Relaxed structures: Pm-3m SrZrO3(100) on Fm-3m LiF(100)

1 cell of SrZrO3(100) on 2 of LiF(100), with [001] along [001]; the film is strained by −4.2% and −4.2% in the plane and +2.3% along its normal. The learned potential PET-MAD placed the film on the substrate, for up to three pairs of terminations. DFT then relaxed up to 6 Å on each side of the interface, with the rest of the substrate held and the rest of the film rigid, and the same atoms of each slab alone.

The interface (18 F, 18 Li, 15 O, 5 Sr and 5 Zr atoms), relaxed in r2SCAN+rVV10:
61
Lattice="2.8046 2.8046 0 -2.8046 2.8046 0 0 0 51.2" pbc="T T F"
F -1.398 1.402 6.877
F -1.398 4.207 6.877
Li -2.803 2.803 6.96
Li 0.001 2.803 6.96
Li -1.398 1.404 8.893
F -2.802 2.804 8.904
F 0.003 2.804 8.904
Li -1.398 4.209 8.893
Li 0 0 10.893
F -1.402 1.402 10.893
F 1.402 1.402 10.893
Li 0 2.805 10.893
F 0 0 12.876
Li -1.402 1.402 12.876
Li 1.402 1.402 12.876
F 0 2.805 12.876
Li 0 0 14.859
F -1.402 1.402 14.859
F 1.402 1.402 14.859
Li 0 2.805 14.859
F 0 0 16.843
Li -1.402 1.402 16.843
Li 1.402 1.402 16.843
F 0 2.805 16.843
Li -0.001 0 18.836
F -1.401 1.402 18.83
Li -0.001 2.804 18.827
F -1.402 4.207 18.831
Li -1.401 1.402 20.845
Li 1.402 1.402 20.792
F -2.804 2.805 20.827
F 0.001 2.804 20.826
F -1.401 1.402 22.737
Li 0.002 2.803 22.765
Li 0.001 0.001 22.971
F -1.401 4.206 22.995
O -2.803 2.804 24.969
Zr -1.4 4.204 25.326
O 0.006 2.805 25.615
Sr -1.394 1.403 27.348
O -1.407 4.197 27.39
O 2.796 2.799 29.253
Zr -1.404 4.2 29.53
O -0.019 2.782 29.796
O -1.401 4.203 31.658
Sr 1.404 4.203 31.658
O 0.002 2.801 33.776
Zr -1.401 4.203 33.776
O 0.001 5.606 33.776
O -1.401 4.203 35.894
Sr 1.404 4.203 35.894
O 0.002 2.801 38.011
Zr -1.401 4.203 38.011
O 0.001 5.606 38.011
Sr -1.398 1.402 40.074
O -1.401 4.2 40.114
O -0.037 2.769 42.198
O 2.784 2.805 42.232
Zr -1.406 4.201 42.272
Sr -1.399 1.408 44.121
O -1.407 4.19 44.354

The strained slab of Pm-3m SrZrO3(100) alone (15 O, 5 Sr and 5 Zr atoms), relaxed in r2SCAN+rVV10:
25
Lattice="2.8046 2.8046 0 -2.8046 2.8046 0 0 0 33.6" pbc="T T F"
O -2.798 2.802 7.062
Zr -1.397 4.203 7.5
O 0.009 2.805 7.86
Sr -1.393 1.403 9.531
O -1.403 4.196 9.557
O -0.002 5.601 11.419
Zr -1.401 4.199 11.699
O -0.013 2.783 11.973
O -1.398 4.202 13.826
Sr 1.407 4.202 13.826
O 0.004 2.8 15.944
Zr -1.398 4.202 15.944
O 0.004 5.604 15.944
O -1.398 4.202 18.062
Sr 1.407 4.202 18.062
O 0.004 2.8 20.18
Zr -1.398 4.202 20.18
O 0.004 5.604 20.18
Sr -1.395 1.401 22.243
O -1.398 4.199 22.283
O -0.034 2.768 24.366
O 2.787 2.804 24.401
Zr -1.403 4.2 24.441
Sr -1.397 1.407 26.289
O -1.404 4.189 26.523

The interface (18 F, 18 Li, 15 O, 5 Sr and 5 Zr atoms), relaxed in r2SCAN+rVV10:
61
Lattice="2.8046 2.8046 0 -2.8046 2.8046 0 0 0 51.2" pbc="T T F"
F -1.398 1.402 6.683
F -1.398 4.207 6.683
Li -2.803 2.803 6.766
Li 0.001 2.803 6.766
Li -1.398 1.404 8.699
F -2.802 2.804 8.71
F 0.003 2.804 8.71
Li -1.398 4.209 8.699
Li 0 0 10.699
F -1.402 1.402 10.699
F 1.402 1.402 10.699
Li 0 2.805 10.699
F 0 0 12.682
Li -1.402 1.402 12.682
Li 1.402 1.402 12.682
F 0 2.805 12.682
Li 0 0 14.665
F -1.402 1.402 14.665
F 1.402 1.402 14.665
Li 0 2.805 14.665
F 0 0 16.648
Li -1.402 1.402 16.648
Li 1.402 1.402 16.648
F 0 2.805 16.648
F 1.401 1.401 18.64
Li -0.003 2.804 18.621
Li 2.8 2.805 18.649
F 1.399 4.207 18.64
F -0.001 2.801 20.619
F 2.796 2.806 20.627
Li -1.404 4.202 20.642
Li 1.391 4.211 20.652
Li 0.006 2.795 22.414
F -1.394 4.186 22.795
F 1.383 4.221 22.77
Li 2.75 2.842 23.193
O 2.705 2.867 25.119
Sr -0.238 3.005 25.3
O 1.315 1.434 27.221
Zr 2.631 2.934 27.206
O 1.206 4.279 27.282
O 2.644 2.924 29.351
Sr -0.183 2.966 29.386
O 1.231 1.538 31.459
Zr 2.633 2.94 31.459
O 1.231 4.343 31.459
Sr -0.172 2.94 33.577
O 2.633 2.94 33.577
O 1.231 1.538 35.695
Zr 2.633 2.94 35.695
O 1.231 4.343 35.695
Sr -0.172 2.94 37.812
O 2.633 2.94 37.812
O -1.549 1.555 39.675
Zr 2.636 2.942 39.941
O 1.258 1.522 40.202
Sr -0.182 2.942 42.099
O 2.634 2.95 42.074
O 1.219 4.342 43.781
Zr 2.624 2.944 44.133
O 1.223 1.54 44.554

The strained slab of Pm-3m SrZrO3(100) alone (15 O, 5 Sr and 5 Zr atoms), relaxed in r2SCAN+rVV10:
25
Lattice="2.8046 2.8046 0 -2.8046 2.8046 0 0 0 33.6" pbc="T T F"
O 2.636 2.854 7.08
Sr -0.186 2.973 7.3
O 1.305 1.398 9.203
Zr 2.624 2.91 9.165
O 1.155 4.215 9.237
O 2.632 2.901 11.32
Sr -0.197 2.981 11.364
O 1.217 1.534 13.424
Zr 2.62 2.936 13.424
O 1.217 4.338 13.424
Sr -0.185 2.936 15.542
O 2.62 2.936 15.542
O 1.217 1.534 17.66
Zr 2.62 2.936 17.66
O 1.217 4.338 17.66
Sr -0.185 2.936 19.778
O 2.62 2.936 19.778
O 1.242 4.355 21.641
Zr 2.623 2.938 21.907
O 1.244 1.518 22.168
O 2.621 2.946 24.04
Sr -0.195 2.937 24.065
O 1.206 4.337 25.747
Zr 2.61 2.939 26.098
O 1.21 1.536 26.52
